Relaxed structures: P-3m1 TiSe2(0001) on P4/mmm BaNb4O6(001)

5 cells of TiSe2(0001) on 3 of BaNb4O6(001), with [1-100] along [110]; the film is strained by +0.0% and −3.7% in the plane and +1.7% along its normal. The learned potential PET-MAD placed the film on the substrate, for up to three pairs of terminations. DFT then relaxed up to 6 Å on each side of the interface, with the rest of the substrate held and the rest of the film rigid, and the same atoms of each slab alone.

The interface (6 Ba, 24 Nb, 36 O, 20 Se and 10 Ti atoms), relaxed in r2SCAN+rVV10:
96
Lattice="4.1809 4.1809 0 -8.3617 4.1809 0 0 0 40.32" pbc="T T F"
O 0 2.088 6.92
O -6.273 4.181 6.917
O -2.092 4.181 6.917
O 2.089 4.181 6.917
O -4.181 6.269 6.92
O 0 6.269 6.92
Nb -2.084 2.096 7.039
Nb 2.097 2.096 7.039
Nb -2.084 6.277 7.039
Nb 0.002 2.088 8.973
Nb -6.268 4.172 8.974
Nb -2.087 4.172 8.974
Nb 2.094 4.172 8.974
Nb -4.179 6.269 8.973
Nb 0.002 6.269 8.973
O -4.178 4.178 9.079
O 0.003 4.178 9.079
O -4.178 8.359 9.079
Nb -2.089 2.09 11.06
O 0 2.087 11.131
O -6.27 4.18 11.132
O -2.089 4.18 11.132
O 2.091 4.18 11.132
Nb -6.27 6.271 11.06
O -4.181 6.268 11.131
Nb -2.089 6.271 11.06
O 0 6.268 11.131
Ba 0 0 13.108
O -2.09 2.09 13.108
O 2.09 2.09 13.108
Ba -4.181 4.181 13.108
Ba 0 4.181 13.108
O -2.09 6.271 13.108
O -4.181 2.09 15.095
O 0 2.09 15.095
O -6.271 4.181 15.095
O -2.09 4.181 15.095
O 2.09 4.181 15.095
O -4.181 6.271 15.095
Nb -2.09 2.09 15.186
Nb 2.09 2.09 15.186
Nb -2.09 6.271 15.186
O 0.001 0.001 17.214
Nb -4.18 2.091 17.202
Nb 0 2.091 17.2
Nb -6.271 4.181 17.2
O -4.181 4.181 17.214
Nb -2.09 4.182 17.203
O 0 4.181 17.214
Nb 2.091 4.18 17.205
Nb -4.181 6.272 17.205
O -4.182 2.093 19.322
Nb -2.087 2.094 19.303
O 0.002 2.091 19.328
Nb 2.086 2.085 19.304
O -6.271 4.182 19.33
O -2.088 4.18 19.319
O 2.089 4.183 19.313
O -4.179 6.271 19.312
Nb -2.086 6.277 19.304
O -2.11 2.075 21.229
O 2.144 2.148 21.23
O -2.121 6.235 21.23
Ba 4.111 4.115 21.45
Ba -4.129 4.226 21.44
Ba 0.027 4.208 21.433
Se 1.002 1.148 24.283
Se -4.873 2.766 24.283
Se -1.555 3.637 24.276
Se 1.838 4.476 24.262
Se -4.026 6.152 24.261
Ti 0.414 3.076 25.846
Ti -5.432 4.74 25.847
Ti -2.93 2.231 25.861
Ti 3.765 3.909 25.855
Ti -2.096 5.576 25.866
Se -0.992 1.66 27.375
Se 2.35 2.496 27.37
Se -3.508 4.166 27.381
Se -0.158 5 27.381
Se -2.667 7.516 27.377
Se 0.933 1.076 30.418
Se -4.92 2.748 30.418
Se -1.575 3.584 30.418
Se 1.769 4.42 30.418
Se -4.084 6.093 30.418
Ti -2.986 2.168 31.962
Ti 0.359 3.004 31.962
Ti 3.703 3.841 31.962
Ti -5.494 4.677 31.962
Ti -2.15 5.513 31.962
Se -1.045 1.607 33.506
Se 2.3 2.443 33.506
Se -3.553 4.115 33.506
Se -0.209 4.952 33.506
Se -2.717 7.46 33.506

The strained slab of P-3m1 TiSe2(0001) alone (20 Se and 10 Ti atoms), relaxed in r2SCAN+rVV10:
30
Lattice="4.1809 4.1809 0 -8.3617 4.1809 0 0 0 22.4" pbc="T T F"
Se 1.007 1.155 6.512
Se -4.845 2.827 6.512
Se -1.501 3.663 6.512
Se 1.843 4.5 6.513
Se -4.01 6.172 6.512
Ti -2.913 2.267 8.064
Ti 0.432 3.104 8.065
Ti 3.777 3.939 8.063
Ti -5.421 4.776 8.063
Ti -2.076 5.612 8.063
Se -0.971 1.692 9.607
Se 2.373 2.528 9.607
Se -3.48 4.2 9.606
Se -0.135 5.036 9.607
Se -2.644 7.545 9.607
Se 0.969 1.118 12.676
Se -4.884 2.79 12.676
Se -1.54 3.626 12.676
Se 1.805 4.463 12.676
Se -4.048 6.135 12.676
Ti -2.95 2.211 14.22
Ti 0.394 3.047 14.22
Ti 3.739 3.883 14.22
Ti -5.459 4.719 14.22
Ti -2.114 5.555 14.22
Se -1.009 1.649 15.764
Se 2.335 2.485 15.764
Se -3.518 4.158 15.764
Se -0.173 4.994 15.764
Se -2.682 7.502 15.764

The interface (6 Ba, 24 Nb, 36 O, 20 Se and 10 Ti atoms), relaxed in r2SCAN+rVV10:
96
Lattice="4.1809 4.1809 0 -8.3617 4.1809 0 0 0 40.32" pbc="T T F"
O -2.095 2.09 7.063
O 2.086 2.09 7.063
O -2.095 6.27 7.063
Ba 0.002 0.001 7.17
Ba -4.179 4.182 7.17
Ba 0.002 4.182 7.17
O -4.181 2.092 9.009
O 0 2.092 9.009
O -6.273 4.18 9.009
O -2.092 4.18 9.009
O 2.088 4.18 9.009
O -4.181 6.273 9.009
Nb -2.09 2.091 9.103
Nb 2.091 2.091 9.103
Nb -2.09 6.272 9.103
Nb -0.002 2.088 11.141
Nb -6.269 4.183 11.142
O -4.181 4.178 11.117
Nb -2.089 4.183 11.142
O -0.001 4.178 11.117
Nb 2.092 4.183 11.142
Nb -4.183 6.269 11.141
Nb -0.002 6.269 11.141
O -4.181 8.359 11.117
O -4.181 2.09 13.248
Nb -2.09 2.09 13.156
O 0 2.09 13.248
Nb 2.09 2.09 13.156
O -6.271 4.181 13.248
O -2.09 4.181 13.248
O 2.09 4.181 13.248
O -4.181 6.271 13.248
Nb -2.09 6.271 13.156
Ba 0 0 15.235
O -2.09 2.09 15.235
O 2.09 2.09 15.235
Ba -4.181 4.181 15.235
Ba 0 4.181 15.235
O -2.09 6.271 15.235
O -4.181 2.091 17.209
O 0 2.091 17.206
O -6.27 4.181 17.205
O -2.09 4.181 17.209
O 2.09 4.182 17.205
O -4.18 6.271 17.205
Nb -2.094 2.096 17.301
Nb 2.091 2.091 17.299
Nb -2.085 6.267 17.301
O 0.001 0.001 19.282
Nb -6.268 4.171 19.349
O -4.178 4.18 19.289
O 0 4.182 19.29
Nb 2.09 4.191 19.348
Nb -4.172 6.271 19.348
Nb -4.18 2.091 19.369
Nb -0.011 2.092 19.351
Nb -2.089 4.181 19.37
O -4.18 2.09 21.39
Nb -2.064 2.069 21.405
O 0.013 2.099 21.379
O -6.263 4.194 21.377
O -2.087 4.183 21.39
O 2.083 4.171 21.377
Nb -6.265 6.274 21.374
O -4.189 6.265 21.377
Nb -2.11 6.297 21.402
Se -1.304 1.284 24.1
Se -3.745 3.723 24.147
Se -0.415 4.574 24.147
Se -6.253 6.255 24.086
Se -2.858 7.019 24.098
Ti -7.688 4.817 25.605
Ti -1.81 3.206 25.736
Ti 1.492 4.032 25.682
Ti -4.291 5.632 25.678
Ti -0.934 6.508 25.733
Se -4.895 7.612 27.147
Se 0.141 2.559 27.191
Se -5.767 4.286 27.184
Se -3.213 1.748 27.259
Se -2.399 5.115 27.257
Se -1.294 1.173 30.247
Se -3.803 3.681 30.247
Se -0.458 4.517 30.247
Se -6.311 6.19 30.247
Se -2.966 7.026 30.247
Ti -1.869 3.102 31.792
Ti 1.476 3.938 31.792
Ti -7.722 4.774 31.792
Ti -4.377 5.61 31.792
Ti -1.032 6.446 31.792
Se -3.272 1.704 33.336
Se 0.072 2.54 33.336
Se -5.781 4.213 33.336
Se -2.436 5.049 33.336
Se -4.944 7.557 33.336
